Relaxed point defects in B11BeSi2MgLi (Cmc21)

Each is one defect in a periodic cell, named by the atoms that it adds and removes. Nearby atoms may have rearranged, and its site needn't be the most stable one. Unless it was free, the lattice is the bulk crystal's, which may come from another functional.

One interstitial Be atom (B66Be7Li6Mg6Si12, charge -2), loosely relaxed in r2SCAN:
97
Lattice="6.1393 0 -8.5306 -3.0696 -5.6627 -8.5306 -3.0696 5.6627 -8.5306" pbc="T T T"
Mg -0.07 -0.848 -22.625
B 1.598 -2.001 -20.994
Be 0.056 0.99 -20.816
Si -0.001 -1.125 -20.178
B 1.017 2.381 -19.908
B 1.089 -3.367 -18.448
Mg 0.036 0.765 -18.376
B 2.099 2.384 -18.45
B 0.017 -1.802 -18.271
Si -3.027 -1.009 -18.032
B -3.019 1.1 -17.53
B 1.647 3.701 -17.355
B 1.48 -2.028 -17.33
B -1.479 -1.998 -17.241
B 1.562 -3.764 -16.82
B -1.591 1.936 -16.784
B 1.645 1.979 -16.785
Be 3.09 4.631 -16.569
Be 0.037 -1.084 -16.456
Si 3.155 -4.607 -15.964
Si 0.048 1.036 -15.962
B 0.141 -4.156 -15.864
B -3.031 1.718 -15.76
B 3.083 1.71 -15.768
Li 2.717 -0.8 -15.692
Li -3.721 -0.579 -15.667
B 2.093 3.274 -15.662
B 1.147 -2.516 -15.65
B -1.698 -1.259 -15.62
Be -0.803 -2.734 -15.398
B 2.172 -2.462 -14.215
B -4.117 -2.374 -14.151
B 4.096 -2.414 -14.185
B -2.267 -2.163 -14.248
B -0.973 3.258 -14.193
B 0.992 3.271 -14.183
Mg 0.003 -0.746 -14.143
B 0.035 1.763 -14.064
B 3.152 -3.948 -14.04
Si 0.037 -4.699 -13.871
Si -3.045 0.972 -13.817
Si 3.078 0.97 -13.821
B 3.085 -1.15 -13.273
B -0.002 4.536 -13.252
B -1.596 -3.61 -13.163
B -3.163 -1.074 -13.168
B 1.669 -3.746 -13.081
B -1.425 1.948 -13.076
B 1.473 1.968 -13.053
B -4.627 1.96 -13.038
B 1.649 -2.005 -12.544
B 4.525 -1.973 -12.511
B -1.67 -1.92 -12.522
B -1.431 3.679 -12.525
B 1.43 3.707 -12.495
Be 0.028 1.024 -12.295
Si 0.015 -1.1 -11.719
B -3.088 -1.716 -11.485
B 3.075 -1.742 -11.523
B -0.018 3.963 -11.496
Li 0.068 -4.861 -11.423
B -4.02 -3.316 -11.375
B -2.047 -3.254 -11.416
B 2.112 -3.301 -11.398
Li -3.076 0.852 -11.429
Li 3.169 0.874 -11.413
B -0.971 2.379 -11.387
B 0.99 2.416 -11.37
Mg -3.01 -4.847 -9.884
B -0.948 -3.282 -9.941
B 1.018 -3.293 -9.927
Mg 0.097 0.813 -9.873
B -2.06 2.375 -9.916
B 2.054 2.412 -9.895
B 0.03 -1.775 -9.807
B -3.041 3.889 -9.802
Si 3.099 -1.001 -9.602
Si -3.05 -0.999 -9.542
B 3.137 1.044 -9.093
B -3.05 1.111 -8.991
B -1.42 -1.97 -8.811
B 1.488 -1.986 -8.809
B -1.599 3.681 -8.795
B -1.376 -3.72 -8.251
B 1.718 1.818 -8.292
B -1.611 1.954 -8.238
Be 0.032 -1.034 -8.038
Si 0.037 1.078 -7.44
Li 3.098 -0.932 -7.186
B -0.956 -2.403 -7.135
B 1.027 -2.408 -7.126
B -2.108 3.256 -7.105
Mg -0.059 -0.82 -5.622
B -0.001 1.821 -5.552
B -1.442 1.951 -4.531
Be 0.063 1.03 -3.819
Si 0.032 -1.087 -3.185

One interstitial Be atom (B66Be7Li6Mg6Si12, charge -4), loosely relaxed in r2SCAN:
97
Lattice="6.1393 0 -8.5306 -3.0696 -5.6627 -8.5306 -3.0696 5.6627 -8.5306" pbc="T T T"
Mg -0.036 -0.8 -22.655
B 1.597 -1.976 -20.992
Be 0.001 0.998 -20.845
Si -0.024 -1.115 -20.207
B 1.007 2.349 -19.898
B 1.057 -3.305 -18.379
Mg -0.062 0.725 -18.406
B 2.078 2.38 -18.429
B -0.004 -1.739 -18.287
Si -3.088 -0.96 -18.117
B -3.079 1.125 -17.544
B -1.498 -1.911 -17.377
B 1.503 -1.914 -17.38
B 1.616 3.7 -17.341
B -1.628 1.968 -16.793
B 1.627 1.975 -16.767
B 1.405 -3.614 -16.589
Be 3.062 4.66 -16.56
Be 0.009 -1.032 -16.488
Si 3.08 -4.54 -15.964
Si 0.001 1.071 -16.004
B -3.057 1.725 -15.78
B -1.52 -1.966 -15.695
B 1.494 -2.006 -15.696
Li 3.343 -0.808 -15.663
B 3.059 1.723 -15.745
Li -3.392 -0.819 -15.648
B 2.074 3.286 -15.647
Be -0.016 -2.92 -15.289
B -2.245 -2.304 -14.248
B 2.254 -2.317 -14.24
Mg -0.027 -0.762 -14.218
B -0.993 3.246 -14.189
B 0.978 3.255 -14.173
B 3.13 -3.902 -14.051
B -4.137 -2.385 -14.135
B -0.003 1.752 -14.067
Si -0.003 -4.784 -13.93
Si -3.071 0.964 -13.832
Si 3.074 0.971 -13.785
B -3.143 -1.108 -13.23
B 3.15 -1.125 -13.206
B -0.01 4.508 -13.24
B -1.634 -3.673 -13.136
B 1.638 -3.701 -13.149
B -1.452 1.945 -13.07
B 1.437 1.949 -13.054
B -4.646 1.943 -13.039
B -1.666 -1.962 -12.553
B 1.676 -1.974 -12.552
B 4.551 -2.001 -12.473
B -1.449 3.674 -12.522
B 1.42 3.68 -12.501
Be -0.01 1.015 -12.295
Si 0.011 -1.11 -11.757
Li -0.154 -4.794 -11.476
B 3.089 -1.765 -11.513
B -3.064 -1.675 -11.524
B -0.033 3.948 -11.517
B -2.078 -3.262 -11.398
B 2.064 -3.3 -11.43
Li -3.066 0.878 -11.415
B -0.989 2.372 -11.365
B 0.958 2.408 -11.359
B -4.035 -3.255 -11.333
Li 3.136 0.973 -11.334
Mg -3.367 -4.894 -9.851
B -1.002 -3.264 -9.935
B 0.982 -3.28 -9.944
Mg 0.402 0.705 -9.867
B -2.076 2.377 -9.897
B 2.023 2.37 -9.863
B 0.001 -1.772 -9.828
B -3.063 3.885 -9.784
Si -3.053 -0.953 -9.593
Si 3.077 -0.98 -9.645
B 3.067 1.044 -9.118
B -3.062 1.121 -8.976
B 1.462 -1.966 -8.834
B -1.444 -1.948 -8.824
B -1.624 3.705 -8.79
B -1.434 -3.683 -8.248
B -1.647 1.972 -8.216
Be 0.015 -1 -8.054
B 1.641 2.052 -8.096
Si -0.01 1.127 -7.445
B 3.042 1.11 -7.407
Li 3.056 -1.096 -7.239
B -0.946 -2.376 -7.126
B 0.997 -2.386 -7.144
B -2.123 3.272 -7.096
B -2.001 -2.395 -5.613
Mg 0.083 -0.765 -5.616
B -0.047 1.765 -5.514
B -1.474 1.97 -4.495
Be 0.009 1.03 -3.763
Si 0.014 -1.091 -3.162

One interstitial Be atom (B66Be7Li6Mg6Si12, charge -1, atomic moments summing to 0.5 μB), loosely relaxed in r2SCAN:
97
Lattice="6.1393 0 -8.5306 -3.0696 -5.6627 -8.5306 -3.0696 5.6627 -8.5306" pbc="T T T"
Mg -0.095 -0.846 -22.627
B 1.604 -1.989 -20.999
Be 0.053 0.995 -20.817
Si 0.003 -1.118 -20.187
B 1.02 2.384 -19.909
B 1.057 -3.339 -18.454
B 2.104 2.383 -18.452
Mg 0.04 0.789 -18.384
B 0.017 -1.793 -18.277
Si -3.013 -1.012 -17.997
B -3.017 1.109 -17.522
B 1.646 3.693 -17.35
B -1.435 -2.027 -17.266
B 1.484 -2.025 -17.32
B 1.54 -3.766 -16.82
B -1.598 1.949 -16.782
B 1.648 1.969 -16.784
Be 3.084 4.628 -16.57
Be 0.034 -1.076 -16.485
Si 3.145 -4.602 -15.968
Si 0.031 1.049 -15.971
B 0.144 -4.159 -15.855
B -3.035 1.733 -15.754
B 3.082 1.706 -15.766
B -1.75 -1.266 -15.671
Li 2.833 -0.846 -15.686
Li -3.776 -0.515 -15.678
B 2.094 3.266 -15.661
B 1.121 -2.494 -15.641
Be -0.83 -2.737 -15.425
B 2.16 -2.452 -14.206
B -4.116 -2.366 -14.158
B 4.09 -2.41 -14.184
B -2.263 -2.18 -14.233
B -0.974 3.26 -14.184
B 0.99 3.263 -14.178
Mg 0.007 -0.756 -14.142
B 0.025 1.757 -14.061
B 3.142 -3.941 -14.043
Si 0.038 -4.704 -13.86
Si -3.049 0.98 -13.813
Si 3.079 0.97 -13.822
B 3.085 -1.145 -13.268
B -1.599 -3.621 -13.165
B -3.156 -1.068 -13.173
B 0.001 4.532 -13.24
B 1.664 -3.74 -13.076
B -1.427 1.95 -13.067
B 1.472 1.958 -13.056
B -4.634 1.962 -13.041
B 1.648 -2 -12.539
B 4.525 -1.971 -12.512
B -1.666 -1.915 -12.529
B -1.422 3.68 -12.512
B 1.435 3.694 -12.493
Be 0.026 1.017 -12.297
Si 0.016 -1.097 -11.725
B -3.086 -1.717 -11.485
B 3.078 -1.738 -11.52
B 0.002 3.943 -11.48
Li 0.092 -4.864 -11.414
B -4.023 -3.305 -11.384
B -2.041 -3.253 -11.422
B 2.112 -3.295 -11.395
Li 3.199 0.844 -11.425
Li -3.063 0.86 -11.427
B -0.965 2.378 -11.38
B 1.007 2.391 -11.371
Mg -3.013 -4.842 -9.885
B -0.943 -3.279 -9.943
B 1.016 -3.286 -9.925
Mg 0.052 0.801 -9.876
B -2.059 2.376 -9.912
B 2.099 2.356 -9.909
B 0.03 -1.77 -9.807
B -3.039 3.888 -9.799
Si 3.107 -1.006 -9.597
Si -3.05 -0.997 -9.547
B 3.15 1.032 -9.069
B -3.047 1.108 -8.988
B -1.422 -1.968 -8.813
B 1.487 -1.978 -8.808
B -1.598 3.681 -8.787
B -1.379 -3.716 -8.252
B 1.721 1.811 -8.298
B -1.611 1.955 -8.237
Be 0.029 -1.028 -8.039
Si 0.036 1.08 -7.438
Li 3.086 -0.942 -7.182
B -0.962 -2.395 -7.136
B 1.022 -2.399 -7.121
B -2.109 3.257 -7.102
Mg -0.056 -0.824 -5.619
B -0.001 1.822 -5.556
B -1.441 1.953 -4.535
Be 0.056 1.032 -3.814
Si 0.033 -1.09 -3.184

One interstitial Be atom (B66Be7Li6Mg6Si12, charge -3, atomic moments summing to 0.6 μB), loosely relaxed in r2SCAN:
97
Lattice="6.1393 0 -8.5306 -3.0696 -5.6627 -8.5306 -3.0696 5.6627 -8.5306" pbc="T T T"
Mg -0.066 -0.792 -22.661
B 1.6 -1.966 -21.001
Be 0 1.006 -20.853
Si -0.021 -1.104 -20.215
B 1.005 2.358 -19.909
B 1.007 -3.3 -18.389
Mg -0.048 0.752 -18.414
B 2.078 2.383 -18.436
B -0.007 -1.706 -18.291
Si -3.086 -0.963 -18.107
B -3.082 1.125 -17.543
B -1.484 -1.905 -17.378
B 1.481 -1.903 -17.389
B 1.614 3.702 -17.343
B -1.632 1.971 -16.796
B 1.629 1.976 -16.772
B 1.385 -3.617 -16.576
Be 3.058 4.661 -16.564
Be 0.005 -1.004 -16.517
Si 3.074 -4.544 -15.972
Si -0.002 1.091 -16.002
B -3.062 1.726 -15.779
B -1.466 -2 -15.693
B 1.465 -2.02 -15.705
Li -3.353 -0.801 -15.663
Li 3.332 -0.783 -15.669
B 3.061 1.726 -15.747
B 2.074 3.285 -15.649
Be 0.004 -3.004 -15.24
B -2.231 -2.312 -14.226
B 2.233 -2.318 -14.229
Mg -0.031 -0.747 -14.209
B -0.995 3.249 -14.181
B 0.979 3.255 -14.167
B 3.123 -3.895 -14.06
B -4.129 -2.383 -14.143
B -0.005 1.755 -14.061
Si -0.004 -4.811 -13.918
Si -3.07 0.971 -13.827
Si 3.072 0.978 -13.787
B 1.633 -3.701 -13.155
B -3.131 -1.105 -13.225
B 3.137 -1.118 -13.21
B -0.008 4.503 -13.227
B -1.638 -3.683 -13.133
B -1.452 1.948 -13.061
B 1.44 1.95 -13.052
B -4.654 1.946 -13.049
B 1.664 -1.969 -12.555
B -1.665 -1.962 -12.549
B 4.543 -1.993 -12.484
B -1.445 3.677 -12.512
B 1.424 3.681 -12.497
Be -0.007 1.016 -12.288
Si 0.007 -1.105 -11.756
Li -0.155 -4.79 -11.463
B 3.083 -1.764 -11.518
B -3.069 -1.683 -11.517
B -0.027 3.942 -11.505
B -2.082 -3.261 -11.392
B 2.058 -3.294 -11.435
Li -3.027 0.884 -11.414
Li 3.143 0.944 -11.351
B -0.985 2.371 -11.355
B 0.971 2.406 -11.356
B -4.046 -3.251 -11.344
B -1.003 -3.265 -9.934
B 0.976 -3.279 -9.946
Mg 0.466 0.679 -9.863
B -2.075 2.379 -9.897
B 2.071 2.374 -9.872
B -0.002 -1.773 -9.828
B -3.066 3.885 -9.788
Si -3.06 -0.953 -9.586
Si 3.075 -0.983 -9.645
B 3.066 1.036 -9.113
B -3.06 1.124 -8.978
B 1.456 -1.962 -8.835
B -1.447 -1.947 -8.822
B -1.626 3.707 -8.791
B -1.439 -3.681 -8.253
B -1.643 1.976 -8.22
Be 0.008 -1.001 -8.054
B 1.672 2.047 -8.069
Si -0.007 1.125 -7.452
B 3.051 1.063 -7.399
Li 3.063 -1.133 -7.244
B -0.952 -2.374 -7.126
B 0.993 -2.387 -7.14
B -2.12 3.278 -7.099
B -2.015 -2.385 -5.625
Mg 0.093 -0.766 -5.619
B -0.046 1.768 -5.517
B -1.475 1.972 -4.5
Be -0.002 1.031 -3.762
Si 0.01 -1.095 -3.166
Mg -0.347 0.755 -1.32

One interstitial Si atom (B66Be6Li6Mg6Si13, charge +2), loosely relaxed in r2SCAN:
97
Lattice="6.1393 0 -8.5306 -3.0696 -5.6627 -8.5306 -3.0696 5.6627 -8.5306" pbc="T T T"
Mg 0.44 -0.698 -22.63
B 1.414 1.946 -21.556
B 1.629 -1.988 -21.02
Be -0.049 1.013 -20.796
Si -0.021 -1.108 -20.233
B 0.967 2.383 -19.867
B 0.987 -3.271 -18.427
Mg 0.076 0.766 -18.387
B 2.075 2.395 -18.428
B 0.001 -1.755 -18.317
Si -3.081 -0.987 -18.078
B -3.106 1.098 -17.502
B -1.456 -1.947 -17.319
B 1.441 -1.943 -17.313
B 1.644 3.696 -17.284
B 1.637 1.972 -16.752
B 1.43 -3.678 -16.738
B -1.681 1.935 -16.748
Be -0.013 -0.989 -16.554
Be 3.121 4.628 -16.537
Si -0.015 1.114 -15.958
Si 3.06 -4.556 -15.94
B 0.023 -3.864 -15.707
Li -2.832 -0.826 -15.682
Li 2.778 -0.825 -15.685
B -3.14 1.672 -15.74
B 3.078 1.702 -15.749
B -0.982 -2.355 -15.625
B 0.986 -2.349 -15.622
B 2.131 3.266 -15.603
B -4.033 -2.415 -14.18
B -2.081 -2.377 -14.158
B -0.97 3.298 -14.173
B 1.004 3.292 -14.17
B 2.052 -2.38 -14.141
B 3.98 -2.417 -14.143
Mg -0.018 -0.787 -14.102
B -0.007 1.783 -14.055
B 3.021 -3.897 -14.011
Si -0.008 -4.662 -13.786
Si -3.096 0.986 -13.796
Si 3.048 0.997 -13.8
B -3.081 -1.125 -13.238
B 3.042 -1.123 -13.204
B 0.025 4.557 -13.226
B -1.468 1.982 -13.071
B -1.615 -3.69 -13.045
B 1.58 -3.677 -13.013
B 1.438 1.973 -13.048
B -1.642 -1.966 -12.488
B 1.609 -1.956 -12.461
B 4.478 -1.989 -12.452
B -1.432 3.72 -12.517
B 1.435 3.693 -12.493
Be -0.018 1.029 -12.299
Si -0.023 -1.08 -11.674
B -3.083 -1.72 -11.486
B 0.002 3.944 -11.487
Li 0.077 -4.834 -11.412
B -4.054 -3.284 -11.364
B -2.09 -3.274 -11.364
B 3.037 -1.737 -11.44
Li -3.021 0.871 -11.403
Li 2.994 0.856 -11.382
B -0.999 2.407 -11.39
B 0.978 2.389 -11.364
B 2.058 -3.271 -11.331
Mg -3.064 -4.883 -9.867
B -1.022 -3.295 -9.914
B 0.94 -3.303 -9.896
Mg -0.072 0.851 -9.884
B -2.101 2.392 -9.922
B 2.075 2.405 -9.906
B -0.064 -1.78 -9.79
B -3.073 3.901 -9.794
Si -3.087 -0.972 -9.552
Si 3.07 -0.973 -9.42
B -3.077 1.113 -8.982
B 3.071 1.159 -8.953
B -1.519 -1.998 -8.798
B 1.349 -2.002 -8.776
B -1.605 3.683 -8.793
B -1.643 1.955 -8.254
B -1.478 -3.713 -8.242
B 1.661 2.002 -8.225
Be -0.152 -1.048 -8.016
Si 0.044 1.117 -7.401
Si 1.825 -0.691 -7.231
B 0.846 -2.471 -7.066
B -1.063 -2.416 -7.08
Li 4.162 -0.395 -7.087
B -2.054 3.238 -7.101
Mg -0.746 -0.537 -5.537
B 0.015 1.776 -5.497
B -1.448 1.946 -4.515
Be 0.023 1.017 -3.752
Si 0.023 -1.104 -3.197

One interstitial Si atom (B66Be6Li6Mg6Si13, charge +4), loosely relaxed in r2SCAN:
97
Lattice="6.1393 0 -8.5306 -3.0696 -5.6627 -8.5306 -3.0696 5.6627 -8.5306" pbc="T T T"
Mg -0.26 -0.719 -22.633
B 1.603 -1.944 -21.054
Be 0.009 1.014 -20.815
Si -0.011 -1.093 -20.222
B 0.99 2.392 -19.9
B 0.944 -3.284 -18.454
B 2.084 2.386 -18.45
Mg 0.034 0.822 -18.404
B -0.009 -1.762 -18.323
Si -3.107 -0.924 -18.036
B -3.088 1.134 -17.487
B -1.426 -1.963 -17.291
B 1.435 -1.977 -17.323
B 1.615 3.704 -17.319
B 1.419 -3.719 -16.768
B -1.651 1.966 -16.756
B 1.634 1.961 -16.778
Be 0.041 -1.012 -16.527
Be 3.041 4.654 -16.54
Si 3.067 -4.58 -15.954
Si 0.009 1.132 -15.951
B 0.001 -3.976 -15.735
Li 3.218 -0.91 -15.701
Li -2.025 -0.199 -15.712
B -3.101 1.749 -15.737
B 3.036 1.678 -15.742
B -0.917 -2.389 -15.614
B 1.018 -2.419 -15.626
B 2.046 3.262 -15.63
B -4.093 -2.378 -14.181
B -2.127 -2.364 -14.183
B 2.104 -2.428 -14.176
B 4.041 -2.397 -14.17
B -1.006 3.285 -14.157
B 0.96 3.271 -14.15
Mg 0.61 -0.584 -14.104
B 3.075 -3.911 -14.044
B -0.03 1.788 -14.031
Si -0.011 -4.695 -13.81
Si -3.097 0.993 -13.804
Si 3.052 0.97 -13.818
B -3.091 -1.081 -13.241
B 3.063 -1.135 -13.243
B -0.014 4.547 -13.221
B -1.639 -3.712 -13.095
B 1.617 -3.721 -13.052
B -4.692 1.964 -13.053
B 1.429 1.948 -13.042
B -1.486 1.971 -13.047
B -1.663 -1.958 -12.527
B 1.633 -1.999 -12.497
B 4.501 -1.971 -12.493
B -1.45 3.696 -12.471
B 1.418 3.685 -12.469
Be -0.043 1.005 -12.299
Si -0.029 -1.132 -11.757
B -3.093 -1.719 -11.518
B 3.06 -1.723 -11.489
B -0.012 3.902 -11.462
Li 0.08 -4.738 -11.448
B -4.093 -3.268 -11.41
B -2.099 -3.269 -11.408
B 2.089 -3.287 -11.37
Li -3.158 0.841 -11.44
Li 3.029 0.822 -11.42
B -1.006 2.371 -11.359
B 0.969 2.364 -11.35
Mg -3.132 -4.811 -9.869
B -1.005 -3.288 -9.94
B 0.987 -3.297 -9.911
Mg -0.075 0.682 -9.946
B -2.117 2.351 -9.921
B 2.071 2.362 -9.921
B -0.006 -1.797 -9.831
B -3.083 3.896 -9.781
Si -3.096 -0.994 -9.576
Si 3.062 -0.989 -9.555
B -3.102 1.081 -9
B 3.067 1.089 -8.99
B -1.475 -1.978 -8.826
B 1.451 -1.974 -8.806
B -1.671 3.674 -8.764
B -1.457 -3.702 -8.253
B -1.684 1.902 -8.229
B 1.647 1.931 -8.228
Be -0.014 -1.091 -8.075
Si -0.05 3.14 -7.561
Si -0.01 0.928 -7.411
B -1.02 -2.393 -7.123
B 0.988 -2.385 -7.109
Li 3.028 -0.895 -7.148
B -2.179 3.256 -7.091
Mg -0.015 -0.977 -5.527
B -0.026 1.726 -5.514
B -1.475 1.946 -4.551
Be -0.022 1.002 -3.764
Si -0.008 -1.083 -3.129

One interstitial Si atom (B66Be6Li6Mg6Si13, charge -2), loosely relaxed in r2SCAN:
97
Lattice="6.1393 0 -8.5306 -3.0696 -5.6627 -8.5306 -3.0696 5.6627 -8.5306" pbc="T T T"
Mg -0.092 -0.822 -22.673
B 1.62 -1.911 -20.99
Be 0.036 1.024 -20.808
Si -0.025 -1.082 -20.201
B 1.019 2.386 -19.877
B 1.007 -3.267 -18.423
Mg -0.064 0.807 -18.372
B 2.086 2.37 -18.419
B 0.009 -1.751 -18.301
Si -3.068 -0.984 -18.088
B -3.061 1.104 -17.528
B -1.444 -1.976 -17.317
B 1.462 -1.948 -17.327
B 1.618 3.674 -17.313
B 1.481 -3.665 -16.764
B -1.623 1.943 -16.754
B 1.644 1.932 -16.75
Be 3.056 4.636 -16.556
Be 0.006 -1.03 -16.533
Si 3.098 -4.591 -15.941
Si 0.012 1.048 -15.925
B 0.055 -3.959 -15.756
Li -3.111 -0.84 -15.682
Li 2.501 -0.641 -15.706
B -3.056 1.703 -15.748
B 3.094 1.721 -15.748
B -0.99 -2.383 -15.621
B 1.013 -2.381 -15.62
B 2.08 3.24 -15.624
B 2.115 -2.382 -14.169
B 4.056 -2.409 -14.166
B -4.109 -2.31 -14.16
B -2.1 -2.285 -14.154
Si 0.754 -5.014 -14.14
Mg -0.147 -0.818 -14.096
B -0.982 3.182 -14.142
B 0.997 3.179 -14.141
B 3.129 -3.882 -14.038
B 0.022 1.679 -13.998
Si -3.059 0.983 -13.793
Si 3.086 1 -13.801
B -3.07 -1.052 -13.216
B 3.096 -1.123 -13.224
B 0.014 4.417 -13.215
B 1.684 -3.66 -13.027
B -1.723 -3.601 -13.035
B -1.436 1.903 -13.012
B 1.464 1.897 -13.007
B -4.651 1.967 -13.031
B -1.633 -1.95 -12.454
B 1.649 -1.962 -12.487
B 4.527 -1.976 -12.466
B 1.445 3.621 -12.46
B -1.424 3.596 -12.432
Be 0.019 0.962 -12.236
Li -0.062 -4.64 -11.656
Si 0.032 -1.107 -11.655
B -3.093 -1.669 -11.462
B 3.084 -1.713 -11.471
B 0.006 3.888 -11.464
B 2.111 -3.271 -11.361
B -4.075 -3.248 -11.358
Li -3.013 0.856 -11.393
Li 3.089 0.886 -11.365
B -2.142 -3.234 -11.331
B -0.981 2.309 -11.334
B 1.021 2.332 -11.331
Mg -3.13 -4.883 -9.861
B -1 -3.286 -9.899
B 1.004 -3.282 -9.894
B -2.081 2.376 -9.88
B 2.093 2.375 -9.88
B 0.016 -1.776 -9.752
Mg -0.022 0.789 -9.81
B -3.079 3.877 -9.779
Si -3.027 -0.974 -9.509
Si 3.081 -0.972 -9.534
B -3.038 1.106 -8.959
B 3.109 1.123 -8.978
B -1.423 -1.972 -8.776
B 1.465 -1.972 -8.751
B -1.631 3.701 -8.787
B -1.425 -3.701 -8.231
B -1.608 1.985 -8.228
B 1.667 1.962 -8.203
Be 0.018 -1.027 -7.965
Si 0.023 1.094 -7.388
Li 3.031 -1.102 -7.151
B -0.956 -2.404 -7.095
B 1.011 -2.43 -7.057
B -2.092 3.29 -7.1
Mg -0.753 -0.567 -5.635
B -0.044 1.918 -5.54
Si 1.551 0.313 -5.363
B -1.47 2.026 -4.513
Be -0.032 1.031 -3.749
Si 0.065 -1.101 -3.177

One interstitial Si atom (B66Be6Li6Mg6Si13, charge -4), loosely relaxed in r2SCAN:
97
Lattice="6.1393 0 -8.5306 -3.0696 -5.6627 -8.5306 -3.0696 5.6627 -8.5306" pbc="T T T"
Mg -0.085 -0.799 -22.61
B 1.567 -1.983 -20.956
Be 0.031 0.992 -20.79
Si -0.039 -1.122 -20.172
B 1.055 2.336 -19.864
B 2.043 -3.267 -19.838
B 1.028 -3.302 -18.352
Mg 0.024 0.725 -18.374
B 2.088 2.371 -18.396
B -0.027 -1.724 -18.249
Si -3.116 -0.968 -18.102
B -3.092 1.12 -17.529
B -1.535 -1.923 -17.397
B 1.487 -1.927 -17.376
B 1.603 3.687 -17.307
B -1.648 1.963 -16.78
B 1.606 1.962 -16.734
B 1.421 -3.604 -16.59
Be 3.041 4.653 -16.529
Be -0.043 -1.031 -16.423
Si -0.049 1.069 -15.975
Si 3.068 -4.554 -15.933
B -3.065 1.712 -15.753
B -1.641 -1.977 -15.734
B 1.572 -1.962 -15.686
B 3.042 1.716 -15.719
Li -3.482 -0.795 -15.63
Li 3.483 -0.786 -15.648
B 2.052 3.281 -15.615
Si -0.079 -2.705 -14.928
B -2.349 -2.303 -14.259
B 2.364 -2.357 -14.237
B -1 3.252 -14.161
B -4.176 -2.403 -14.101
Mg 0.879 -0.439 -14.13
B 0.963 3.256 -14.14
B 3.158 -3.934 -14.009
B -0.03 1.77 -14.049
Si -0.01 -4.763 -13.854
Si -3.06 0.94 -13.804
Si 3.094 0.979 -13.761
B 3.171 -1.16 -13.172
B -3.146 -1.126 -13.209
B -0.031 4.497 -13.198
B -1.656 -3.714 -13.084
B 1.664 -3.742 -13.1
B -4.612 1.931 -12.996
B -1.468 1.941 -13.045
B 1.414 1.93 -13.04
B -1.697 -1.975 -12.547
B 1.694 -2.012 -12.521
B -1.465 3.653 -12.485
B 1.404 3.673 -12.467
B 4.572 -2.02 -12.421
Be -0.045 0.996 -12.278
Si -0.026 -1.144 -11.806
B 3.101 -1.786 -11.475
B -3.088 -1.693 -11.491
B -0.055 3.927 -11.485
Li -0.11 -4.782 -11.436
B -2.079 -3.271 -11.386
B 2.041 -3.325 -11.404
Li -3.036 0.864 -11.393
Li 3.209 0.962 -11.28
B -1.002 2.347 -11.333
B 0.95 2.382 -11.341
B -1.004 -3.261 -9.916
B 0.966 -3.288 -9.927
Mg 0.357 0.673 -9.859
B 2.017 2.35 -9.855
B -2.088 2.366 -9.86
Mg -3.251 -4.83 -9.826
B -0.007 -1.763 -9.82
B -3.069 3.881 -9.746
Si -3.067 -0.967 -9.567
Si 3.074 -0.988 -9.596
B 3.042 1.076 -9.042
B -3.075 1.108 -8.941
B -1.449 -1.953 -8.794
B 1.452 -1.971 -8.816
B -1.641 3.698 -8.753
B -1.439 -3.692 -8.225
B -1.661 1.96 -8.182
B 1.592 2.045 -8.118
Be 0.003 -1.015 -8.021
Si -0.027 1.109 -7.416
B 3.055 1.206 -7.327
Li 3.064 -1.027 -7.183
B -0.932 -2.394 -7.089
B 0.989 -2.394 -7.121
B -2.15 3.263 -7.059
B -1.963 -2.416 -5.579
Mg 0.138 -0.763 -5.574
B -0.07 1.745 -5.479
B -1.498 1.964 -4.439
Be -0.04 1.026 -3.711
Si 0.013 -1.092 -3.116
